Relaxed surfaces of Ta5FeRu6 (Immm)

Miller indices refer to the conventional cell with roughly a = 4.3 Å, b = 6.9 Å, c = 12.7 Å. A slab's termination, or an adsorbate's site, needn't be the most stable one. Unless it was free, the lattice is the bulk crystal's, which may come from another functional.

A (123) slab (8 Fe, 48 Ru and 40 Ta atoms), relaxed in RPBE with the first 48 atoms held:
96
Lattice="13.0165 0 0 4.9155 12.8365 0 0 0 22.0563" pbc="T T F"
Ta 5.401 6.351 9.724
Ta 14.367 12.769 9.724
Ru 1.644 0.183 9.817
Ru 3.289 4.454 9.824
Ta 8.318 5.181 9.803
Ru 13.436 5.471 9.766
Ru 10.61 6.602 9.817
Ru 12.255 10.873 9.824
Ta 17.284 11.599 9.803
Ru 9.385 11.889 9.766
Fe 6.761 0.788 9.891
Ta 11.244 3.997 9.891
Fe 15.727 7.206 9.891
Ta 7.194 10.415 9.891
Ru 11.878 1.393 9.965
Ru 9.053 2.523 10.016
Ta 1.154 2.813 9.979
Ru 6.184 3.54 9.958
Ru 7.828 7.811 9.965
Ru 5.002 8.942 10.016
Ta 10.12 9.232 9.979
Ru 15.15 9.958 9.958
Ta 4.071 1.643 10.057
Ta 13.037 8.061 10.057
Ru 9.856 4.664 12.04
Ta 14.838 5.544 11.999
Ru 5.806 11.082 12.04
Ta 10.788 11.962 11.999
Ru 12.726 3.647 12.098
Ta 4.739 4.374 12.077
Ru 7.031 5.794 12.092
Ru 8.675 10.066 12.098
Ta 13.705 10.792 12.077
Ru 15.997 12.213 12.092
Ru 8.299 0.586 12.239
Ru 2.604 2.733 12.233
Ta 7.665 3.19 12.165
Fe 12.148 6.399 12.165
Ru 4.249 7.004 12.239
Ru 11.57 9.151 12.233
Ta 16.631 9.608 12.165
Fe 8.098 12.817 12.165
Ta 0.492 0.836 12.332
Ru 5.474 1.716 12.291
Ta 10.591 2.006 12.253
Ta 9.458 7.254 12.332
Ru 14.44 8.135 12.291
Ta 6.541 8.425 12.253
Ta 13.089 0.841 7.624
Ta 14.847 4.957 7.6
Ta 11.982 6.141 7.564
Ru 4.055 6.37 7.628
Ta 9.039 7.259 7.624
Ta 10.797 11.375 7.6
Ta 7.931 12.559 7.564
Ru 13.021 12.788 7.628
Fe 10.353 1.801 7.718
Ta 4.762 3.81 7.668
Ru 6.897 5.432 7.745
Fe 6.303 8.22 7.718
Ta 13.728 10.228 7.668
Ru 15.863 11.851 7.745
Ru 5.301 1.205 7.81
Ru 2.472 2.302 7.846
Ta 7.683 2.669 7.823
Ru 12.641 3.458 7.787
Ru 9.817 4.571 7.797
Ru 14.267 7.623 7.81
Ru 11.438 8.72 7.846
Ta 3.633 9.088 7.823
Ru 8.59 9.877 7.787
Ru 5.766 10.989 7.797
Ta 11.226 4.518 14.234
Ru 3.421 4.885 14.211
Ru 13.609 5.982 14.246
Ta 7.176 10.936 14.234
Ru 12.387 11.304 14.211
Ru 9.558 12.4 14.246
Ru 12.012 1.755 14.311
Ru 9.093 2.616 14.259
Ru 6.269 3.729 14.269
Fe 8.556 5.386 14.339
Ru 7.962 8.173 14.311
Ru 5.042 9.034 14.259
Ru 15.235 10.147 14.269
Fe 17.522 11.804 14.339
Ru 1.838 0.817 14.429
Ta 14.148 3.377 14.388
Ta 5.82 6.346 14.433
Ru 10.804 7.235 14.429
Ta 10.097 9.795 14.388
Ta 14.786 12.764 14.433
Ta 6.928 1.046 14.493
Ta 4.062 2.23 14.456
Ta 2.877 7.465 14.493
Ta 13.028 8.648 14.456

A (123) slab with H added as an adsorbate (8 Fe, 1 H, 48 Ru and 40 Ta atoms, net moment 0.1 μB), relaxed in RPBE with the first 48 atoms held:
97
Lattice="13.0165 0 0 4.9155 12.8365 0 0 0 22.0563" pbc="T T F"
Ta 11.982 6.141 6.314
Ta 7.931 12.559 6.314
Ta 13.089 0.841 6.374
Ta 4.762 3.81 6.418
Ta 14.847 4.957 6.35
Ru 4.055 6.37 6.378
Ta 9.039 7.259 6.374
Ta 13.728 10.228 6.418
Ta 10.797 11.375 6.35
Ru 13.021 12.788 6.378
Fe 10.353 1.801 6.468
Ru 12.641 3.458 6.537
Ru 9.817 4.571 6.547
Ru 6.897 5.432 6.495
Fe 6.303 8.22 6.468
Ru 8.59 9.877 6.537
Ru 5.766 10.989 6.547
Ru 15.863 11.851 6.495
Ru 5.301 1.205 6.56
Ru 2.472 2.302 6.596
Ta 7.683 2.669 6.573
Ru 14.267 7.623 6.56
Ru 11.438 8.72 6.596
Ta 3.633 9.088 6.573
Ru 13.436 5.471 8.516
Ta 5.401 6.351 8.474
Ru 9.385 11.889 8.516
Ta 14.367 12.769 8.474
Ru 1.644 0.183 8.567
Fe 6.761 0.788 8.641
Ta 11.244 3.997 8.641
Ru 3.289 4.454 8.574
Ta 8.318 5.181 8.553
Ru 10.61 6.602 8.567
Fe 15.727 7.206 8.641
Ta 7.194 10.415 8.641
Ru 12.255 10.873 8.574
Ta 17.284 11.599 8.553
Ru 11.878 1.393 8.715
Ta 1.154 2.813 8.729
Ru 6.184 3.54 8.708
Ru 7.828 7.811 8.715
Ta 10.12 9.232 8.729
Ru 15.15 9.958 8.708
Ta 4.071 1.643 8.807
Ru 9.053 2.523 8.766
Ta 13.037 8.061 8.807
Ru 5.002 8.942 8.766
Ta 14.822 5.365 10.825
Ta 10.769 11.784 10.829
Fe 8.083 12.732 10.84
Ru 12.73 3.599 10.946
Ta 4.739 4.204 10.92
Ru 9.856 4.661 10.862
Ru 6.99 5.753 10.887
Fe 12.121 6.313 10.851
Ru 8.673 10.015 10.946
Ta 13.707 10.621 10.92
Ru 5.816 11.078 10.874
Ru 15.966 12.174 10.892
Ru 8.222 0.43 10.984
Ta 0.412 0.83 11.03
Ta 10.505 1.978 11.025
Ru 2.566 2.588 11.029
Ta 7.63 3.099 11.006
Ru 4.167 6.848 10.982
Ta 9.382 7.247 11.037
Ta 6.456 8.389 11.02
Ru 11.539 9.008 11.026
Ta 16.599 9.518 11.007
Ru 5.413 1.572 11.081
Ru 14.382 7.988 11.079
Ru 3.367 4.731 13.007
Ru 13.544 5.82 13.014
Ru 4.99 8.898 13.05
Ru 12.333 11.148 13.006
Ru 9.492 12.24 13.01
Ru 1.805 0.655 13.12
Ru 11.954 1.623 13.053
Ru 9.039 2.492 13.052
Ru 6.21 3.592 13.07
Ta 11.181 4.364 13.064
Ru 10.749 7.059 13.125
Ru 7.903 8.034 13.059
Ru 15.178 10.014 13.067
Ta 7.12 10.742 13.093
Ta 14.111 3.212 13.229
Fe 8.495 5.27 13.155
Ta 5.777 6.235 13.197
Ta 10.057 9.629 13.218
Fe 17.43 11.7 13.176
Ta 14.734 12.654 13.195
Ta 6.867 0.889 13.259
Ta 4.003 2.058 13.273
Ta 2.82 7.308 13.26
Ta 12.963 8.467 13.264
H 6.082 12.176 14.181

A (123) slab with H added as an adsorbate (8 Fe, 1 H, 48 Ru and 40 Ta atoms, net moment 0.1 μB), relaxed in RPBE with the first 48 atoms held:
97
Lattice="13.0165 0 0 4.9155 12.8365 0 0 0 22.0563" pbc="T T F"
Ta 11.982 6.141 6.314
Ta 7.931 12.559 6.314
Ta 13.089 0.841 6.374
Ta 4.762 3.81 6.418
Ta 14.847 4.957 6.35
Ru 4.055 6.37 6.378
Ta 9.039 7.259 6.374
Ta 13.728 10.228 6.418
Ta 10.797 11.375 6.35
Ru 13.021 12.788 6.378
Fe 10.353 1.801 6.468
Ru 12.641 3.458 6.537
Ru 9.817 4.571 6.547
Ru 6.897 5.432 6.495
Fe 6.303 8.22 6.468
Ru 8.59 9.877 6.537
Ru 5.766 10.989 6.547
Ru 15.863 11.851 6.495
Ru 5.301 1.205 6.56
Ru 2.472 2.302 6.596
Ta 7.683 2.669 6.573
Ru 14.267 7.623 6.56
Ru 11.438 8.72 6.596
Ta 3.633 9.088 6.573
Ru 13.436 5.471 8.516
Ta 5.401 6.351 8.474
Ru 9.385 11.889 8.516
Ta 14.367 12.769 8.474
Ru 1.644 0.183 8.567
Fe 6.761 0.788 8.641
Ta 11.244 3.997 8.641
Ru 3.289 4.454 8.574
Ta 8.318 5.181 8.553
Ru 10.61 6.602 8.567
Fe 15.727 7.206 8.641
Ta 7.194 10.415 8.641
Ru 12.255 10.873 8.574
Ta 17.284 11.599 8.553
Ru 11.878 1.393 8.715
Ta 1.154 2.813 8.729
Ru 6.184 3.54 8.708
Ru 7.828 7.811 8.715
Ta 10.12 9.232 8.729
Ru 15.15 9.958 8.708
Ta 4.071 1.643 8.807
Ru 9.053 2.523 8.766
Ta 13.037 8.061 8.807
Ru 5.002 8.942 8.766
Ta 14.824 5.36 10.824
Fe 12.132 6.311 10.846
Ta 10.781 11.774 10.812
Fe 8.074 12.738 10.83
Ru 12.731 3.591 10.948
Ta 4.743 4.203 10.912
Ru 9.861 4.659 10.87
Ru 6.992 5.753 10.887
Ta 13.707 10.617 10.92
Ru 5.809 11.077 10.874
Ru 15.953 12.172 10.886
Ru 8.214 0.428 10.985
Ta 0.412 0.829 11.03
Ta 10.505 1.972 11.025
Ru 2.579 2.587 11.03
Ta 7.631 3.098 11
Ru 4.169 6.847 10.986
Ta 9.379 7.246 11.033
Ta 6.453 8.391 11.025
Ru 11.536 8.999 11.021
Ta 16.596 9.518 11.008
Ru 8.681 10.029 10.963
Ru 5.415 1.556 11.092
Ru 14.385 7.982 11.075
Ru 9.034 2.496 13.049
Ru 3.37 4.721 13.003
Ru 13.546 5.806 13.011
Ru 12.323 11.131 12.994
Ru 9.445 12.136 13.019
Ru 1.777 0.602 13.106
Ru 11.951 1.602 13.058
Ru 6.206 3.6 13.06
Ta 11.187 4.346 13.076
Ru 10.748 7.028 13.116
Ru 7.898 8.014 13.057
Ru 4.985 8.912 13.055
Ru 15.165 10.007 13.068
Ta 7.106 10.746 13.095
Ta 6.901 0.895 13.247
Ta 14.107 3.194 13.22
Fe 8.494 5.269 13.164
Ta 5.773 6.232 13.2
Ta 10.056 9.601 13.231
Fe 17.446 11.686 13.166
Ta 14.75 12.646 13.201
Ta 3.98 2.073 13.256
Ta 2.818 7.309 13.259
Ta 12.959 8.45 13.255
H 5.046 0.49 14.277

A (123) slab with H added as an adsorbate (8 Fe, 1 H, 48 Ru and 40 Ta atoms), relaxed in RPBE with the first 48 atoms held:
97
Lattice="13.0165 0 0 4.9155 12.8365 0 0 0 22.0563" pbc="T T F"
Ta 11.982 6.141 6.314
Ta 7.931 12.559 6.314
Ta 13.089 0.841 6.374
Ta 4.762 3.81 6.418
Ta 14.847 4.957 6.35
Ru 4.055 6.37 6.378
Ta 9.039 7.259 6.374
Ta 13.728 10.228 6.418
Ta 10.797 11.375 6.35
Ru 13.021 12.788 6.378
Fe 10.353 1.801 6.468
Ru 12.641 3.458 6.537
Ru 9.817 4.571 6.547
Ru 6.897 5.432 6.495
Fe 6.303 8.22 6.468
Ru 8.59 9.877 6.537
Ru 5.766 10.989 6.547
Ru 15.863 11.851 6.495
Ru 5.301 1.205 6.56
Ru 2.472 2.302 6.596
Ta 7.683 2.669 6.573
Ru 14.267 7.623 6.56
Ru 11.438 8.72 6.596
Ta 3.633 9.088 6.573
Ru 13.436 5.471 8.516
Ta 5.401 6.351 8.474
Ru 9.385 11.889 8.516
Ta 14.367 12.769 8.474
Ru 1.644 0.183 8.567
Fe 6.761 0.788 8.641
Ta 11.244 3.997 8.641
Ru 3.289 4.454 8.574
Ta 8.318 5.181 8.553
Ru 10.61 6.602 8.567
Fe 15.727 7.206 8.641
Ta 7.194 10.415 8.641
Ru 12.255 10.873 8.574
Ta 17.284 11.599 8.553
Ru 11.878 1.393 8.715
Ta 1.154 2.813 8.729
Ru 6.184 3.54 8.708
Ru 7.828 7.811 8.715
Ta 10.12 9.232 8.729
Ru 15.15 9.958 8.708
Ta 4.071 1.643 8.807
Ru 9.053 2.523 8.766
Ta 13.037 8.061 8.807
Ru 5.002 8.942 8.766
Ta 14.821 5.365 10.823
Fe 12.151 6.311 10.824
Ta 10.771 11.787 10.821
Fe 8.08 12.732 10.845
Ru 12.727 3.591 10.948
Ta 4.741 4.204 10.92
Ru 9.872 4.665 10.881
Ru 7.001 5.76 10.897
Ta 13.706 10.623 10.918
Ru 5.811 11.077 10.868
Ru 15.958 12.171 10.887
Ru 8.22 0.431 10.986
Ta 0.416 0.828 11.032
Ta 10.506 1.973 11.026
Ru 2.575 2.59 11.024
Ta 7.633 3.102 11.01
Ru 4.171 6.849 10.988
Ta 9.383 7.244 11.016
Ta 6.445 8.395 11.017
Ru 11.534 9.003 11.037
Ta 16.596 9.519 11.012
Ru 8.678 10.006 10.954
Ru 5.418 1.571 11.078
Ru 14.382 7.986 11.081
Ru 3.359 4.729 13.004
Ru 13.525 5.81 13.003
Ru 12.329 11.144 13.004
Ru 9.489 12.237 13.011
Ru 1.786 0.625 13.115
Ru 11.956 1.6 13.057
Ru 9.038 2.482 13.054
Ru 6.2 3.59 13.07
Ta 11.178 4.333 13.095
Ru 10.718 7.005 13.132
Ru 7.907 7.961 13.062
Ru 5.004 8.915 13.053
Ru 15.173 10.01 13.069
Ta 7.129 10.77 13.071
Ta 14.106 3.204 13.216
Fe 8.47 5.226 13.165
Ta 5.766 6.231 13.203
Ta 12.956 8.454 13.25
Ta 10.065 9.654 13.22
Fe 17.468 11.684 13.159
Ta 14.745 12.649 13.198
Ta 6.866 0.886 13.258
Ta 3.991 2.049 13.263
Ta 2.815 7.308 13.26
H 9.579 7.875 14.24

A (123) slab (8 Fe, 48 Ru and 40 Ta atoms), relaxed in RPBE with the first 48 atoms held:
96
Lattice="13.0165 0 0 4.9155 12.8365 0 0 0 22.0563" pbc="T T F"
Ta 11.982 6.141 6.314
Ta 7.931 12.559 6.314
Ta 13.089 0.841 6.374
Ta 4.762 3.81 6.418
Ta 14.847 4.957 6.35
Ru 4.055 6.37 6.378
Ta 9.039 7.259 6.374
Ta 13.728 10.228 6.418
Ta 10.797 11.375 6.35
Ru 13.021 12.788 6.378
Fe 10.353 1.801 6.468
Ru 12.641 3.458 6.537
Ru 9.817 4.571 6.547
Ru 6.897 5.432 6.495
Fe 6.303 8.22 6.468
Ru 8.59 9.877 6.537
Ru 5.766 10.989 6.547
Ru 15.863 11.851 6.495
Ru 5.301 1.205 6.56
Ru 2.472 2.302 6.596
Ta 7.683 2.669 6.573
Ru 14.267 7.623 6.56
Ru 11.438 8.72 6.596
Ta 3.633 9.088 6.573
Ru 13.436 5.471 8.516
Ta 5.401 6.351 8.474
Ru 9.385 11.889 8.516
Ta 14.367 12.769 8.474
Ru 1.644 0.183 8.567
Fe 6.761 0.788 8.641
Ta 11.244 3.997 8.641
Ru 3.289 4.454 8.574
Ta 8.318 5.181 8.553
Ru 10.61 6.602 8.567
Fe 15.727 7.206 8.641
Ta 7.194 10.415 8.641
Ru 12.255 10.873 8.574
Ta 17.284 11.599 8.553
Ru 11.878 1.393 8.715
Ta 1.154 2.813 8.729
Ru 6.184 3.54 8.708
Ru 7.828 7.811 8.715
Ta 10.12 9.232 8.729
Ru 15.15 9.958 8.708
Ta 4.071 1.643 8.807
Ru 9.053 2.523 8.766
Ta 13.037 8.061 8.807
Ru 5.002 8.942 8.766
Ta 14.825 5.366 10.825
Fe 12.129 6.315 10.848
Ta 10.774 11.784 10.825
Fe 8.079 12.734 10.848
Ru 12.73 3.597 10.947
Ta 4.743 4.205 10.921
Ru 9.861 4.662 10.865
Ru 6.992 5.756 10.886
Ru 8.679 10.015 10.947
Ta 13.708 10.624 10.921
Ru 5.811 11.079 10.866
Ru 15.959 12.174 10.887
Ru 8.221 0.433 10.985
Ta 0.415 0.828 11.035
Ta 10.507 1.976 11.026
Ru 2.576 2.591 11.025
Ta 7.632 3.102 11.006
Ru 4.171 6.851 10.985
Ta 9.381 7.247 11.035
Ta 6.457 8.394 11.025
Ru 11.541 9.008 11.025
Ta 16.598 9.52 11.006
Ru 5.418 1.57 11.077
Ru 14.385 7.988 11.078
Ru 9.041 2.497 13.05
Ru 3.367 4.731 13.005
Ru 13.546 5.817 13.011
Ru 4.991 8.916 13.05
Ru 12.332 11.149 13.004
Ru 9.492 12.235 13.01
Ru 1.785 0.633 13.116
Ru 11.955 1.612 13.058
Ru 6.207 3.6 13.065
Ta 11.184 4.357 13.071
Ru 10.754 7.051 13.119
Ru 7.908 8.034 13.058
Ru 15.173 10.018 13.066
Ta 7.132 10.772 13.071
Ta 14.11 3.208 13.217
Fe 8.495 5.275 13.155
Ta 5.78 6.239 13.197
Ta 10.061 9.627 13.218
Fe 17.459 11.693 13.158
Ta 14.747 12.657 13.198
Ta 6.872 0.893 13.256
Ta 3.997 2.046 13.258
Ta 2.822 7.312 13.257
Ta 12.965 8.465 13.26

A (123) slab with H added as an adsorbate (8 Fe, 1 H, 48 Ru and 40 Ta atoms, net moment 0.2 μB), relaxed in r2SCAN with the first 48 atoms held:
97
Lattice="12.918 0 0 4.8216 12.693 0 0 0 21.9456" pbc="T T F"
Ta 13.005 0.766 6.338
Ta 14.697 4.85 6.317
Ta 11.868 6.014 6.289
Ta 8.957 7.112 6.338
Ta 10.649 11.197 6.317
Ta 7.819 12.361 6.289
Fe 10.267 1.741 6.414
Ta 4.679 3.74 6.375
Ru 3.963 6.274 6.411
Fe 6.218 8.087 6.414
Ta 13.549 10.086 6.375
Ru 12.833 12.621 6.411
Ta 7.578 2.624 6.525
Ru 12.522 3.355 6.532
Ru 9.711 4.465 6.535
Ru 6.812 5.327 6.5
Ta 3.53 8.971 6.525
Ru 8.474 9.702 6.532
Ru 5.663 10.812 6.535
Ru 15.682 11.674 6.5
Ru 5.244 1.167 6.557
Ru 2.432 2.222 6.582
Ru 14.113 7.513 6.557
Ru 11.302 8.568 6.582
Ta 5.329 6.193 8.449
Ta 14.199 12.54 8.449
Ru 1.611 0.118 8.524
Ru 3.228 4.337 8.534
Ta 8.222 5.046 8.52
Ru 13.296 5.353 8.483
Ru 10.481 6.464 8.524
Ru 12.097 10.684 8.534
Ta 17.092 11.392 8.52
Ru 9.247 11.7 8.483
Fe 6.689 0.712 8.598
Ta 11.123 3.885 8.598
Fe 15.558 7.059 8.598
Ta 7.075 10.232 8.598
Ru 11.766 1.307 8.673
Ta 4 1.577 8.747
Ru 8.951 2.418 8.713
Ta 1.106 2.725 8.677
Ru 6.101 3.434 8.663
Ru 7.717 7.653 8.673
Ta 12.869 7.924 8.747
Ru 4.903 8.764 8.713
Ta 9.976 9.072 8.677
Ru 14.971 9.78 8.663
Ru 9.736 4.507 10.811
Ta 14.671 5.157 10.779
Ru 6.887 5.583 10.821
Fe 11.965 6.11 10.798
Ru 5.699 10.855 10.823
Ta 10.621 11.51 10.778
Ru 15.764 11.933 10.824
Fe 7.933 12.461 10.785
Ru 8.128 0.299 10.895
Ta 0.355 0.723 10.95
Ta 10.376 1.849 10.942
Ru 2.498 2.436 10.932
Ta 7.529 2.951 10.928
Ru 12.585 3.442 10.872
Ta 4.665 4.03 10.854
Ru 4.075 6.643 10.894
Ta 6.328 8.188 10.935
Ru 11.374 8.781 10.928
Ta 16.402 9.298 10.929
Ru 8.532 9.785 10.872
Ta 13.536 10.374 10.851
Ru 5.339 1.416 10.98
Ta 9.227 7.066 10.955
Ru 14.21 7.755 10.974
Ru 11.813 1.471 12.938
Ru 8.919 2.331 12.94
Ru 3.281 4.55 12.899
Ru 13.38 5.612 12.911
Ru 7.766 7.818 12.945
Ru 4.877 8.671 12.937
Ru 14.973 9.775 12.948
Ru 12.155 10.897 12.895
Ru 9.334 11.962 12.908
Ru 1.76 0.497 12.997
Ru 6.101 3.434 12.953
Ta 11.061 4.173 12.999
Ru 10.608 6.831 12.994
Ta 7.009 10.479 13.024
Fe 8.362 5.08 13.095
Ta 5.65 6.049 13.115
Ta 9.915 9.375 13.138
Fe 17.196 11.431 13.113
Ta 14.509 12.392 13.112
Ta 6.765 0.759 13.163
Ta 3.925 1.899 13.17
Ta 13.962 3.025 13.151
Ta 2.721 7.105 13.164
Ta 12.791 8.234 13.161
H 6.015 11.931 14.112

A (123) slab with H added as an adsorbate (8 Fe, 1 H, 48 Ru and 40 Ta atoms, net moment 0.1 μB), relaxed in r2SCAN with the first 48 atoms held:
97
Lattice="12.918 0 0 4.8216 12.693 0 0 0 21.9456" pbc="T T F"
Ta 13.005 0.766 6.338
Ta 14.697 4.85 6.317
Ta 11.868 6.014 6.289
Ta 8.957 7.112 6.338
Ta 10.649 11.197 6.317
Ta 7.819 12.361 6.289
Fe 10.267 1.741 6.414
Ta 4.679 3.74 6.375
Ru 3.963 6.274 6.411
Fe 6.218 8.087 6.414
Ta 13.549 10.086 6.375
Ru 12.833 12.621 6.411
Ta 7.578 2.624 6.525
Ru 12.522 3.355 6.532
Ru 9.711 4.465 6.535
Ru 6.812 5.327 6.5
Ta 3.53 8.971 6.525
Ru 8.474 9.702 6.532
Ru 5.663 10.812 6.535
Ru 15.682 11.674 6.5
Ru 5.244 1.167 6.557
Ru 2.432 2.222 6.582
Ru 14.113 7.513 6.557
Ru 11.302 8.568 6.582
Ta 5.329 6.193 8.449
Ta 14.199 12.54 8.449
Ru 1.611 0.118 8.524
Ru 3.228 4.337 8.534
Ta 8.222 5.046 8.52
Ru 13.296 5.353 8.483
Ru 10.481 6.464 8.524
Ru 12.097 10.684 8.534
Ta 17.092 11.392 8.52
Ru 9.247 11.7 8.483
Fe 6.689 0.712 8.598
Ta 11.123 3.885 8.598
Fe 15.558 7.059 8.598
Ta 7.075 10.232 8.598
Ru 11.766 1.307 8.673
Ta 4 1.577 8.747
Ru 8.951 2.418 8.713
Ta 1.106 2.725 8.677
Ru 6.101 3.434 8.663
Ru 7.717 7.653 8.673
Ta 12.869 7.924 8.747
Ru 4.903 8.764 8.713
Ta 9.976 9.072 8.677
Ru 14.971 9.78 8.663
Ru 9.738 4.504 10.818
Ta 14.676 5.157 10.77
Ru 6.884 5.585 10.82
Fe 11.97 6.112 10.783
Ta 13.538 10.378 10.845
Ru 5.694 10.853 10.815
Ta 10.624 11.505 10.775
Ru 15.757 11.931 10.82
Fe 7.928 12.457 10.79
Ru 8.126 0.299 10.897
Ta 10.375 1.845 10.942
Ru 2.503 2.429 10.925
Ta 7.529 2.952 10.929
Ru 12.587 3.451 10.884
Ta 4.665 4.026 10.854
Ru 4.074 6.645 10.898
Ta 6.331 8.192 10.941
Ru 11.381 8.773 10.931
Ta 16.4 9.299 10.921
Ru 8.541 9.781 10.873
Ta 0.356 0.718 10.955
Ru 5.344 1.408 10.974
Ta 9.228 7.064 10.953
Ru 14.213 7.747 10.99
Ru 11.812 1.457 12.945
Ru 8.917 2.338 12.943
Ru 3.275 4.537 12.889
Ru 13.337 5.516 12.928
Ru 7.767 7.811 12.946
Ru 4.87 8.689 12.936
Ru 14.972 9.793 12.942
Ru 12.156 10.888 12.894
Ru 9.337 11.951 12.908
Ru 1.739 0.459 12.989
Ru 6.093 3.432 12.95
Ta 11.038 4.142 13.025
Ru 10.605 6.798 12.983
Ta 7.018 10.508 13.01
Ta 13.96 3.006 13.149
Fe 8.347 5.082 13.101
Ta 5.66 6.043 13.118
Ta 9.911 9.366 13.141
Fe 17.236 11.431 13.099
Ta 14.518 12.395 13.118
Ta 6.767 0.761 13.164
Ta 3.917 1.877 13.155
Ta 2.757 7.117 13.152
Ta 12.772 8.268 13.153
H 13.838 6.721 14.159

A (123) slab with H added as an adsorbate (8 Fe, 1 H, 48 Ru and 40 Ta atoms), relaxed in r2SCAN with the first 48 atoms held:
97
Lattice="12.918 0 0 4.8216 12.693 0 0 0 21.9456" pbc="T T F"
Ta 13.005 0.766 6.338
Ta 14.697 4.85 6.317
Ta 11.868 6.014 6.289
Ta 8.957 7.112 6.338
Ta 10.649 11.197 6.317
Ta 7.819 12.361 6.289
Fe 10.267 1.741 6.414
Ta 4.679 3.74 6.375
Ru 3.963 6.274 6.411
Fe 6.218 8.087 6.414
Ta 13.549 10.086 6.375
Ru 12.833 12.621 6.411
Ta 7.578 2.624 6.525
Ru 12.522 3.355 6.532
Ru 9.711 4.465 6.535
Ru 6.812 5.327 6.5
Ta 3.53 8.971 6.525
Ru 8.474 9.702 6.532
Ru 5.663 10.812 6.535
Ru 15.682 11.674 6.5
Ru 5.244 1.167 6.557
Ru 2.432 2.222 6.582
Ru 14.113 7.513 6.557
Ru 11.302 8.568 6.582
Ta 5.329 6.193 8.449
Ta 14.199 12.54 8.449
Ru 1.611 0.118 8.524
Ru 3.228 4.337 8.534
Ta 8.222 5.046 8.52
Ru 13.296 5.353 8.483
Ru 10.481 6.464 8.524
Ru 12.097 10.684 8.534
Ta 17.092 11.392 8.52
Ru 9.247 11.7 8.483
Fe 6.689 0.712 8.598
Ta 11.123 3.885 8.598
Fe 15.558 7.059 8.598
Ta 7.075 10.232 8.598
Ru 11.766 1.307 8.673
Ta 4 1.577 8.747
Ru 8.951 2.418 8.713
Ta 1.106 2.725 8.677
Ru 6.101 3.434 8.663
Ru 7.717 7.653 8.673
Ta 12.869 7.924 8.747
Ru 4.903 8.764 8.713
Ta 9.976 9.072 8.677
Ru 14.971 9.78 8.663
Ru 9.743 4.505 10.815
Ta 14.669 5.165 10.772
Ru 6.887 5.583 10.821
Fe 11.974 6.112 10.789
Ru 5.702 10.857 10.825
Ta 10.618 11.509 10.775
Ru 15.764 11.934 10.827
Fe 7.949 12.448 10.77
Ru 8.128 0.3 10.9
Ta 0.362 0.716 10.941
Ta 10.371 1.848 10.938
Ru 2.501 2.429 10.939
Ta 7.53 2.95 10.932
Ru 12.586 3.432 10.88
Ta 4.666 4.031 10.851
Ru 4.077 6.646 10.897
Ta 6.33 8.191 10.943
Ru 11.376 8.782 10.927
Ta 16.4 9.298 10.929
Ru 8.535 9.778 10.873
Ta 13.533 10.376 10.852
Ru 5.341 1.414 10.981
Ta 9.228 7.064 10.953
Ru 14.212 7.761 10.977
Ru 8.936 2.341 12.943
Ru 3.279 4.546 12.896
Ru 13.378 5.616 12.908
Ru 7.769 7.806 12.945
Ru 4.872 8.675 12.94
Ru 12.145 10.897 12.897
Ru 9.314 11.955 12.901
Ru 1.703 0.439 13.012
Ru 11.817 1.408 12.952
Ru 6.102 3.434 12.95
Ta 11.056 4.167 13.005
Ru 10.61 6.82 12.988
Ru 14.965 9.78 12.951
Ta 7.006 10.496 13.026
Ta 3.915 1.881 13.148
Ta 13.969 3.062 13.14
Fe 8.369 5.079 13.098
Ta 5.651 6.045 13.115
Ta 9.91 9.371 13.136
Fe 17.209 11.391 13.097
Ta 14.51 12.39 13.118
Ta 6.766 0.759 13.165
Ta 2.716 7.104 13.163
Ta 12.785 8.239 13.162
H 0.587 1.278 14.126
